Relaxed structures from a DFT study of P2 adsorbed on Si-terminated TaSi2(10-12)

They can include metastable forms and reference structures, such as a clean host or a free molecule. Learned potentials proposed many of the starting structures, and made any amorphous part.

A slab (P2Si60Ta27), relaxed in rev-vdW-DF2 with the first 45 atoms held:
89
Lattice="14.3049 0 0 -4.6427 10.6756 0 0 0 22.5" pbc="T T F"
Si 10.787 1.638 6
Si 6.519 2.264 6.038
Si -0.298 5.197 6
Si 9.74 5.822 6.038
Si 2.923 8.755 6
Si -1.344 9.381 6.038
Si 13.721 0.529 6.488
Si 2.636 4.087 6.488
Si 5.857 7.646 6.488
Ta 8.317 0.564 6.88
Si 4.068 1.101 6.86
Ta 11.538 4.123 6.88
Si 7.289 4.66 6.86
Ta 0.454 7.681 6.88
Si 10.509 8.218 6.86
Ta 0.257 3.004 7.31
Ta 3.478 6.563 7.31
Ta 6.698 10.121 7.31
Ta 1.67 0.107 7.74
Ta 4.891 3.665 7.74
Ta 8.112 7.224 7.74
Si 9.069 3.049 7.759
Si -2.015 6.607 7.759
Si 1.205 10.166 7.759
Si 12.182 1.921 8.132
Si 1.098 5.48 8.132
Si 4.319 9.038 8.132
Si 6.761 2.045 8.581
Si 2.493 2.671 8.62
Si 9.981 5.604 8.581
Si 5.714 6.229 8.62
Si -1.103 9.162 8.581
Si 8.935 9.788 8.62
Si 9.695 0.936 9.069
Si -1.389 4.494 9.069
Si 1.831 8.053 9.069
Si 0.042 1.508 9.442
Si 3.263 5.067 9.442
Si 6.483 8.625 9.442
Ta 4.291 0.971 9.461
Ta 7.512 4.53 9.461
Ta 10.733 8.088 9.461
Ta 10.536 3.411 9.891
Ta -0.548 6.97 9.891
Ta 2.672 10.528 9.891
Ta 11.946 0.517 10.291
Si 5.056 3.453 10.348
Ta 0.856 4.07 10.329
Si 8.271 6.997 10.309
Ta 4.08 7.617 10.327
Si -2.82 10.554 10.306
Si 8.188 2.304 10.68
Si 11.399 5.883 10.695
Si 0.318 9.446 10.697
Si 2.745 2.446 11.128
Si 12.775 3.065 11.161
Si 5.955 6.025 11.215
Si 1.697 6.642 11.227
Si 9.147 9.585 11.246
Si 4.905 10.189 11.166
Si 8.888 4.916 11.705
Si -2.222 8.468 11.719
Si 5.611 1.381 11.757
Ta 0.288 1.403 12.04
Ta 3.477 4.932 12.009
Ta 6.75 8.545 12.021
Si -0.769 5.506 12.112
Si 10.39 1.942 12.194
Si 2.507 9.052 12.219
Ta 3.301 0.199 12.384
Ta 6.599 3.821 12.402
Ta 9.763 7.351 12.382
Ta 7.896 0.954 12.848
Ta 11.135 4.477 12.845
Ta 0.042 8.019 12.826
Si 12.207 0.356 12.919
Si 1.101 3.846 13.02
Si 4.47 7.644 12.961
Si 7.41 6.259 13.221
Si -3.73 9.756 13.241
Si 3.129 2.526 13.521
Si 12.895 2.784 13.579
Si 8.893 3.33 13.638
Si -2.214 6.866 13.63
Si 5.152 10.063 13.596
Si 1.016 10.399 13.642
Si 1.538 6.089 13.721
P 4.779 4.041 14.129
P 3.765 6.061 14.457

A slab (P2Si60Ta27), relaxed in rev-vdW-DF2 with the first 45 atoms held:
89
Lattice="14.3049 0 0 -4.6427 10.6756 0 0 0 22.5" pbc="T T F"
Si 10.787 1.638 6
Si 6.519 2.264 6.038
Si -0.298 5.197 6
Si 9.74 5.822 6.038
Si 2.923 8.755 6
Si -1.344 9.381 6.038
Si 13.721 0.529 6.488
Si 2.636 4.087 6.488
Si 5.857 7.646 6.488
Ta 8.317 0.564 6.88
Si 4.068 1.101 6.86
Ta 11.538 4.123 6.88
Si 7.289 4.66 6.86
Ta 0.454 7.681 6.88
Si 10.509 8.218 6.86
Ta 0.257 3.004 7.31
Ta 3.478 6.563 7.31
Ta 6.698 10.121 7.31
Ta 1.67 0.107 7.74
Ta 4.891 3.665 7.74
Ta 8.112 7.224 7.74
Si 9.069 3.049 7.759
Si -2.015 6.607 7.759
Si 1.205 10.166 7.759
Si 12.182 1.921 8.132
Si 1.098 5.48 8.132
Si 4.319 9.038 8.132
Si 6.761 2.045 8.581
Si 2.493 2.671 8.62
Si 9.981 5.604 8.581
Si 5.714 6.229 8.62
Si -1.103 9.162 8.581
Si 8.935 9.788 8.62
Si 9.695 0.936 9.069
Si -1.389 4.494 9.069
Si 1.831 8.053 9.069
Si 0.042 1.508 9.442
Si 3.263 5.067 9.442
Si 6.483 8.625 9.442
Ta 4.291 0.971 9.461
Ta 7.512 4.53 9.461
Ta 10.733 8.088 9.461
Ta 10.536 3.411 9.891
Ta -0.548 6.97 9.891
Ta 2.672 10.528 9.891
Ta 11.947 0.511 10.296
Si 5.034 3.45 10.323
Ta 0.863 4.067 10.296
Si 8.277 7.007 10.312
Ta 4.096 7.635 10.3
Si -2.821 10.562 10.309
Si 8.191 2.307 10.68
Si 11.396 5.877 10.697
Si 0.318 9.432 10.684
Si 12.779 3.086 11.18
Si 5.956 6.019 11.248
Si 1.704 6.619 11.158
Si 4.904 10.2 11.164
Si 2.697 2.466 11.275
Si 9.147 9.573 11.252
Si 5.669 1.337 11.669
Si 8.855 4.899 11.73
Si -2.213 8.467 11.706
Ta 0.286 1.402 12.036
Ta 6.712 8.552 12.008
Ta 3.544 4.976 12.087
Si 10.42 1.916 12.185
Si -0.684 5.475 12.203
Si 2.521 9.039 12.197
Ta 3.335 0.19 12.381
Ta 6.546 3.759 12.409
Ta 9.781 7.342 12.386
Ta 7.915 0.924 12.828
Ta 0.052 8.027 12.827
Si 12.217 0.262 12.934
Si 1.109 3.841 12.935
Ta 11.119 4.472 12.855
Si 4.315 7.474 12.931
Si -3.727 9.761 13.25
Si 4.151 2.459 13.321
Si 7.426 6.372 13.252
Si 12.755 2.644 13.58
Si 1.73 6.255 13.579
Si -2.201 6.867 13.616
Si 4.959 9.843 13.583
Si 1.023 10.419 13.629
Si 8.841 3.277 13.678
P 4.781 4.353 14.287
P 6.984 4.8 14.799
